Relaxed structures: Fm-3m CaF2(110) on Ia-3 La2O3(110)

4 cells of CaF2(110) on 1 of La2O3(110), with [1-11] along [1-1-1]; the film is strained by +4.4% and +4.4% in the plane and −3.8% along its normal. The learned potential PET-MAD placed the film on the substrate, for up to three pairs of terminations. DFT then relaxed up to 6 Å on each side of the interface, with the rest of the substrate held and the rest of the film rigid, and the same atoms of each slab alone.

The interface (40 Ca, 80 F, 40 La and 60 O atoms), relaxed in r2SCAN+rVV10:
220
Lattice="9.8162 0 0 -3.2721 9.2548 0 0 0 50.4" pbc="T T F"
O 0.89 4.561 6.809
La 4.711 0.272 6.866
O 4.1 2.507 6.878
O 7.115 6.402 7.01
La 1.665 2.4 7.097
La 4.948 6.988 7.071
O 2.652 7.501 7.089
O -0.659 2.122 7.347
La -1.365 4.477 7.256
O 2.568 0.045 7.421
La 1.816 5.771 8.586
O 5.627 0.937 8.839
O 4.325 5.663 8.793
O 5.628 8.332 8.753
La -1.796 7.83 8.876
La 4.753 3.272 8.973
O 2.262 3.368 9.117
O 7.13 3.611 9.068
O -0.551 5.779 9.07
La 8.031 1.32 9.184
O 2.236 6.903 10.733
O -0.788 9.168 10.668
La 4.723 7.082 10.765
O -0.532 2.456 10.891
La 4.898 0.006 10.97
La -1.616 4.638 10.971
O 7.094 6.813 11.021
La 1.826 2.185 11.181
O 4.312 2.358 11.18
O 7.343 0.053 11.263
La -1.45 7.966 12.722
O 7.095 3.458 12.793
O 4.314 5.945 12.807
O -0.551 5.642 12.882
La 8.367 1.421 12.95
O 2.231 3.675 13.018
La 1.822 6.048 12.95
O 0.895 0.901 13.108
O 0.895 8.362 13.093
La 4.722 3.602 13.179
La 7.994 4.759 14.726
O -2.488 7.166 14.743
O 4.167 9.246 14.654
O 4.056 2.019 14.864
La 1.636 2.314 14.954
O -0.784 2.609 15.043
La 4.908 6.941 14.954
O 2.488 6.716 15.165
La 1.822 9.123 15.182
O 5.649 4.636 15.254
La 8.367 1.025 16.729
O 2.377 3.726 16.8
O -0.895 5.52 16.815
O 1.041 0.953 16.89
La 4.722 3.207 16.958
La -1.823 7.834 16.958
O 0.551 8.241 17.026
O 5.993 1.169 17.115
O 5.503 7.937 17.101
La 1.45 5.916 17.186
La 1.45 2.446 18.733
O 5.76 4.558 18.661
O 8.775 2.271 18.751
O 2.721 7.071 18.872
La 4.908 0 18.961
La -1.636 4.627 18.961
O 3.823 2.184 19.051
La 5.095 6.809 19.19
O -2.231 6.984 19.172
O 0.784 4.697 19.262
La 5.107 3.337 20.738
O 1.058 1.292 20.79
O 0.544 8.09 20.812
O 6.001 0.996 20.912
La 8.372 1.401 20.936
La 1.818 6.056 20.981
O 5.491 8.295 21.031
O 7.452 3.73 21.097
O 4.154 5.522 21.126
La -1.835 8.221 21.171
O 0.926 4.611 22.712
La 4.724 0.126 22.772
O 4.126 2.555 22.772
La 1.691 2.322 22.936
O 7.301 6.655 22.885
La 4.848 6.918 23.012
O 2.444 7.236 23.088
O 9.067 2.016 23.153
La -1.44 4.488 23.188
O 2.381 0.007 23.272
La 1.766 5.554 24.816
O 5.611 0.889 24.914
O 4.205 5.573 24.852
La -1.831 7.837 24.871
O 5.665 8.271 24.886
La 7.927 1.195 25.037
O 2.29 3.219 25.04
La 4.782 3.295 24.989
O 7.217 3.494 24.954
O -0.624 5.879 25.043
F -0.817 9.252 26.745
Ca -1.628 4.658 26.838
Ca 4.87 6.894 26.754
F 2.329 7.057 26.766
F -0.63 2.188 26.857
Ca 4.974 0.071 27.001
F 5.71 4.617 27.048
F 7.239 6.846 27.007
F 4.083 2.231 27.11
Ca 1.73 2.418 27.064
F 0.837 4.559 27.078
F 4.028 9.204 27.117
F 4.032 5.896 28.735
F 0.902 1.161 28.825
Ca 8.263 1.159 28.849
F 7.484 3.44 28.755
F -0.779 5.884 28.782
Ca 1.64 5.859 28.79
Ca -1.63 8.11 28.794
F 0.815 8.153 28.783
F 5.815 8.186 28.813
F 5.8 1.245 28.857
Ca 4.968 3.513 28.857
F 2.563 3.565 28.876
Ca -1.575 4.674 30.624
F 0.834 4.66 30.642
F 5.787 4.699 30.626
F 2.487 7.019 30.649
Ca 4.943 6.997 30.614
F 2.51 0.046 30.652
Ca 4.942 0.042 30.666
F 7.393 0.013 30.666
F 4.116 2.319 30.687
F -0.738 2.367 30.663
Ca 1.693 2.354 30.678
F -2.427 6.954 30.655
F 0.848 1.18 32.499
F 5.786 1.222 32.499
Ca 8.225 1.2 32.499
F 2.514 3.535 32.499
Ca 4.953 3.514 32.499
F 7.392 3.494 32.499
F -0.758 5.849 32.499
Ca 1.681 5.827 32.499
F 4.12 5.807 32.499
Ca -1.592 8.141 32.499
F 0.848 8.121 32.499
F 5.786 8.163 32.499
Ca 4.953 0.043 34.344
F 7.392 0.023 34.344
F 2.514 0.065 34.344
F 4.12 2.337 34.344
F -0.758 2.378 34.344
Ca 1.681 2.357 34.344
Ca -1.591 4.671 34.344
F 0.848 4.651 34.344
F 5.786 4.692 34.344
F -2.424 6.964 34.344
F 2.514 7.006 34.344
Ca 4.953 6.984 34.344
F 0.848 1.18 36.19
F 5.786 1.222 36.19
Ca 8.225 1.2 36.19
F 2.514 3.535 36.19
Ca 4.953 3.514 36.19
F 7.392 3.494 36.19
F -0.758 5.849 36.19
Ca 1.681 5.827 36.19
F 4.12 5.807 36.19
Ca -1.592 8.141 36.19
F 0.848 8.121 36.19
F 5.786 8.163 36.19
Ca 4.953 0.043 38.036
F 7.392 0.023 38.036
F 2.514 0.065 38.036
F 4.12 2.337 38.036
F -0.758 2.378 38.036
Ca 1.681 2.357 38.036
Ca -1.591 4.671 38.036
F 0.848 4.651 38.036
F 5.786 4.692 38.036
F -2.424 6.964 38.036
F 2.514 7.006 38.036
Ca 4.953 6.984 38.036
Ca 8.225 1.199 39.849
Ca 4.953 3.513 39.849
Ca 1.681 5.827 39.849
Ca -1.591 8.14 39.849
F 0.853 1.181 39.891
F 5.788 1.219 39.892
F 2.516 3.533 39.892
F 7.397 3.494 39.891
F -0.756 5.846 39.892
F 4.125 5.808 39.891
F 0.853 8.122 39.891
F 5.788 8.16 39.892
F 7.386 0.015 41.704
F 2.519 0.07 41.703
F 4.114 2.329 41.704
F -0.753 2.384 41.703
F 0.842 4.643 41.704
F 5.791 4.698 41.703
F -2.43 6.957 41.704
F 2.519 7.011 41.703
Ca 4.952 0.041 41.827
Ca 1.68 2.355 41.827
Ca -1.592 4.669 41.827
Ca 4.952 6.982 41.827
Ca 8.227 1.196 43.403
Ca 4.955 3.51 43.403
Ca 1.683 5.824 43.403
Ca -1.589 8.137 43.403
F 0.796 1.097 43.579
F 5.843 1.294 43.586
F 7.34 3.411 43.579
F 2.571 3.608 43.586
F 4.068 5.724 43.579
F -0.701 5.922 43.586
F 0.796 8.038 43.579
F 5.843 8.236 43.586

The strained slab of Fm-3m CaF2(110) alone (40 Ca and 80 F atoms), relaxed in r2SCAN+rVV10:
120
Lattice="9.8162 0 0 -3.2721 9.2548 0 0 0 30.24" pbc="T T F"
F 2.57 0.135 6.823
F 4.067 2.252 6.824
F -0.702 2.449 6.823
F 0.795 4.566 6.824
F 5.842 4.762 6.823
F 7.339 6.879 6.824
F 2.57 7.076 6.823
F 4.067 9.193 6.824
Ca 4.955 0.037 6.985
Ca 1.683 2.351 6.985
Ca -1.59 4.664 6.985
Ca 4.955 6.978 6.985
Ca 8.226 1.194 8.569
Ca 4.954 3.508 8.569
Ca 1.682 5.822 8.569
Ca -1.59 8.135 8.569
F 0.845 1.167 8.683
F 5.793 1.222 8.682
F 2.521 3.536 8.682
F 7.389 3.481 8.683
F -0.752 5.85 8.682
F 4.117 5.794 8.683
F 0.845 8.108 8.683
F 5.793 8.163 8.682
Ca 4.954 0.038 10.537
F 7.394 0.018 10.497
F 2.514 0.058 10.498
F 4.122 2.332 10.497
F -0.758 2.372 10.498
Ca 1.682 2.352 10.537
F 0.85 4.646 10.497
Ca -1.59 4.665 10.537
F 5.786 4.685 10.498
F -2.422 6.959 10.497
F 2.514 6.999 10.498
Ca 4.954 6.979 10.537
F 0.849 1.175 12.351
F 5.787 1.216 12.351
Ca 8.226 1.195 12.351
F 2.515 3.53 12.351
Ca 4.954 3.509 12.351
F 7.393 3.489 12.351
F -0.757 5.844 12.351
Ca 1.682 5.822 12.351
F 4.121 5.802 12.351
Ca -1.591 8.136 12.351
F 0.849 8.116 12.351
F 5.787 8.157 12.351
Ca 4.954 0.038 14.197
F 7.393 0.018 14.197
F 2.515 0.059 14.197
F 4.121 2.332 14.197
F -0.757 2.373 14.197
Ca 1.682 2.352 14.197
F 0.849 4.645 14.197
Ca -1.591 4.665 14.197
F 5.787 4.687 14.197
F -2.423 6.959 14.197
F 2.515 7 14.197
Ca 4.954 6.979 14.197
F 0.849 1.175 16.043
F 5.787 1.216 16.043
Ca 8.226 1.195 16.043
F 2.515 3.53 16.043
Ca 4.954 3.509 16.043
F 7.393 3.489 16.043
F -0.757 5.844 16.043
Ca 1.682 5.822 16.043
F 4.121 5.802 16.043
Ca -1.591 8.136 16.043
F 0.849 8.116 16.043
F 5.787 8.157 16.043
Ca 4.954 0.038 17.889
F 7.393 0.018 17.889
F 2.515 0.059 17.889
F 4.121 2.332 17.889
F -0.757 2.373 17.889
Ca 1.682 2.352 17.889
F 0.849 4.645 17.889
Ca -1.591 4.665 17.889
F 5.787 4.687 17.889
F -2.423 6.959 17.889
F 2.515 7 17.889
Ca 4.954 6.979 17.889
F 0.854 1.175 19.744
F 5.789 1.214 19.744
Ca 8.226 1.194 19.702
F 2.517 3.527 19.744
Ca 4.954 3.508 19.702
F 7.398 3.489 19.744
F -0.756 5.841 19.744
Ca 1.682 5.822 19.702
F 4.126 5.803 19.744
Ca -1.59 8.135 19.702
F 0.854 8.117 19.744
F 5.789 8.155 19.744
F 7.387 0.01 21.557
F 2.52 0.065 21.556
F 4.115 2.324 21.557
F -0.752 2.379 21.556
F 0.843 4.638 21.557
F 5.792 4.692 21.556
F -2.429 6.951 21.557
F 2.52 7.006 21.556
Ca 4.953 0.036 21.68
Ca 1.681 2.35 21.68
Ca -1.591 4.664 21.68
Ca 4.953 6.977 21.68
Ca 8.228 1.191 23.256
Ca 4.956 3.505 23.256
Ca 1.684 5.819 23.256
Ca -1.588 8.132 23.256
F 0.797 1.092 23.432
F 5.844 1.289 23.439
F 7.341 3.405 23.432
F 2.572 3.603 23.439
F 4.069 5.719 23.432
F -0.7 5.917 23.439
F 0.797 8.033 23.432
F 5.844 8.23 23.439

The interface (40 Ca, 80 F, 40 La and 60 O atoms), relaxed in r2SCAN+rVV10:
220
Lattice="9.8162 0 0 -3.2721 9.2548 0 0 0 50.4" pbc="T T F"
La 1.867 5.608 6.831
O 5.573 0.933 6.882
O 5.866 8.563 6.927
O 4.21 5.542 7.014
La -1.835 7.83 7.038
La 4.71 3.201 7.071
O -0.43 5.976 7.122
La 7.859 1.274 7.233
O 2.182 3.456 7.234
O 6.941 3.511 7.329
O -0.828 9.176 8.547
La 4.751 7.072 8.629
O 2.235 6.875 8.711
O -0.577 2.401 8.857
La -1.573 4.601 8.852
La 1.604 9.248 8.903
O 7.155 6.83 8.952
O 7.274 0.117 9.199
La 1.767 2.192 9.164
O 4.268 2.349 9.184
La -1.453 7.955 10.743
O 7.106 3.474 10.775
O 4.337 5.976 10.764
La 8.341 1.429 10.94
O -0.543 5.659 10.885
La 1.822 6.041 10.941
O 2.224 3.686 11.013
O 0.886 0.883 11.092
La 4.739 3.617 11.15
O 0.866 8.359 11.077
O 4.167 9.246 12.622
La 7.994 4.759 12.694
O -2.488 7.166 12.711
O 4.056 2.019 12.832
La 1.636 2.314 12.922
La 4.908 6.941 12.922
O -0.784 2.609 13.011
O 2.488 6.716 13.133
O 5.649 4.636 13.222
La 1.822 9.123 13.15
La 8.367 1.025 14.697
O 2.377 3.726 14.768
O -0.895 5.52 14.783
O 1.041 0.953 14.858
La 4.722 3.207 14.926
La -1.823 7.834 14.926
O 0.551 8.241 14.993
O 5.993 1.169 15.083
O 5.503 7.937 15.068
La 1.45 5.916 15.154
O 5.76 4.558 16.629
O 8.775 2.271 16.719
La 1.45 2.446 16.701
O 2.721 7.071 16.84
La 4.908 0 16.929
La -1.636 4.627 16.929
O 3.823 2.184 17.019
O -2.231 6.984 17.14
O 0.784 4.697 17.23
La 5.095 6.809 17.158
La 5.095 3.339 18.705
O 1.041 1.318 18.79
O 0.551 8.085 18.776
O 5.993 1.014 18.865
La 8.367 1.421 18.933
La 1.822 6.048 18.933
O 5.503 8.302 19.001
O 7.439 3.735 19.076
O 4.167 5.529 19.09
La -1.823 8.23 19.161
O 0.897 4.637 20.625
La 4.706 0.133 20.713
O 4.045 2.541 20.706
La 1.63 2.327 20.903
O 7.339 6.644 20.85
La 4.918 6.936 20.951
O 2.5 7.253 21.038
O 9.034 2.09 21.13
La -1.432 4.498 21.132
O 2.362 0.015 21.266
O 5.575 0.885 22.824
La 1.854 5.696 22.754
O 5.666 8.325 22.824
La 4.703 3.226 22.922
O 4.308 5.598 22.888
O 7.093 3.613 22.995
La -1.817 7.811 22.99
O 2.188 3.315 23.052
O -0.534 5.762 23.1
La 7.963 1.255 23.153
La -1.621 4.596 24.825
O 2.228 6.848 24.828
La 4.754 7.112 24.785
O -0.874 9.165 24.762
O -0.601 2.393 24.856
La 4.921 0.024 24.994
La 1.782 2.123 25.017
O 7.098 6.652 24.963
O 7.269 0.046 25.08
O 4.208 2.408 25.063
Ca -1.704 7.997 26.725
Ca 8.195 1.136 26.843
F 7.158 3.521 26.819
F -0.588 5.672 26.801
F 4.165 5.666 26.826
F 2.287 3.604 26.9
Ca 1.731 5.936 26.923
F 0.815 1.033 27.031
Ca 4.819 3.37 27.02
F 0.743 8.07 27.034
F 5.732 8.135 26.959
F 5.701 1.184 27.104
F 8.966 2.392 28.713
F -2.412 6.852 28.676
F 2.463 0.026 28.834
Ca 1.566 2.316 28.826
F 3.951 2.32 28.81
Ca -1.631 4.623 28.759
F 0.801 4.642 28.822
F 5.723 4.631 28.814
Ca 4.952 6.934 28.76
F 2.542 6.969 28.761
Ca 1.593 9.241 28.845
F 4.093 9.227 28.806
F 0.742 1.148 30.629
F 5.706 1.192 30.633
Ca 8.157 1.159 30.608
F 7.344 3.441 30.619
Ca 4.886 3.479 30.65
F -0.84 5.796 30.625
Ca 1.632 5.772 30.638
F 4.064 5.759 30.628
F 0.806 8.032 30.647
Ca -1.646 8.075 30.595
F 5.768 8.077 30.606
F 2.444 3.492 30.657
F 2.454 0.014 32.475
F -0.819 2.327 32.475
Ca 1.62 2.306 32.475
F 4.06 2.286 32.475
F 0.788 4.6 32.475
F 5.726 4.641 32.475
Ca 8.164 4.62 32.475
Ca 4.892 6.934 32.475
F 7.332 6.913 32.475
F 2.454 6.955 32.475
Ca 1.62 9.247 32.475
F 4.06 9.227 32.475
F 0.788 1.129 34.321
Ca 8.164 1.149 34.321
F 5.726 1.171 34.321
F 7.332 3.443 34.321
F 2.454 3.484 34.321
Ca 4.892 3.463 34.321
F -0.819 5.798 34.321
Ca 1.62 5.777 34.321
F 4.06 5.756 34.321
Ca -1.652 8.09 34.321
F 0.788 8.07 34.321
F 5.726 8.112 34.321
F 2.454 0.014 36.167
F -0.819 2.327 36.167
Ca 1.62 2.306 36.167
F 4.06 2.286 36.167
F 0.788 4.6 36.167
F 5.726 4.641 36.167
Ca 8.164 4.62 36.167
Ca 4.892 6.934 36.167
F 7.332 6.913 36.167
F 2.454 6.955 36.167
Ca 1.62 9.247 36.167
F 4.06 9.227 36.167
F 0.788 1.129 38.013
Ca 8.164 1.149 38.013
F 5.726 1.171 38.013
F 7.332 3.443 38.013
F 2.454 3.484 38.013
Ca 4.892 3.463 38.013
F -0.819 5.798 38.013
Ca 1.62 5.777 38.013
F 4.06 5.756 38.013
Ca -1.652 8.09 38.013
F 0.788 8.07 38.013
F 5.726 8.112 38.013
Ca 1.621 2.305 39.826
Ca 8.165 4.619 39.826
Ca 4.893 6.933 39.826
Ca 1.621 9.246 39.826
F 2.455 0.011 39.868
F -0.817 2.325 39.868
F 4.064 2.287 39.868
F 0.792 4.6 39.868
F 5.727 4.638 39.868
F 7.337 6.914 39.868
F 2.455 6.952 39.868
F 4.064 9.228 39.868
F 0.781 1.121 41.681
F 5.731 1.176 41.68
F 7.326 3.435 41.681
F 2.459 3.49 41.68
F 4.054 5.749 41.681
F -0.813 5.804 41.68
F 0.782 8.063 41.681
F 5.731 8.117 41.68
Ca 8.164 1.147 41.804
Ca 4.891 3.461 41.804
Ca 1.619 5.775 41.804
Ca -1.653 8.088 41.804
Ca 1.623 2.302 43.379
Ca 8.167 4.616 43.379
Ca 4.895 6.93 43.379
Ca 1.623 9.243 43.379
F 2.511 0.087 43.563
F 4.007 2.203 43.556
F -0.761 2.401 43.563
F 0.735 4.517 43.556
F 5.783 4.714 43.563
F 7.279 6.83 43.556
F 2.511 7.028 43.563
F 4.007 9.144 43.556
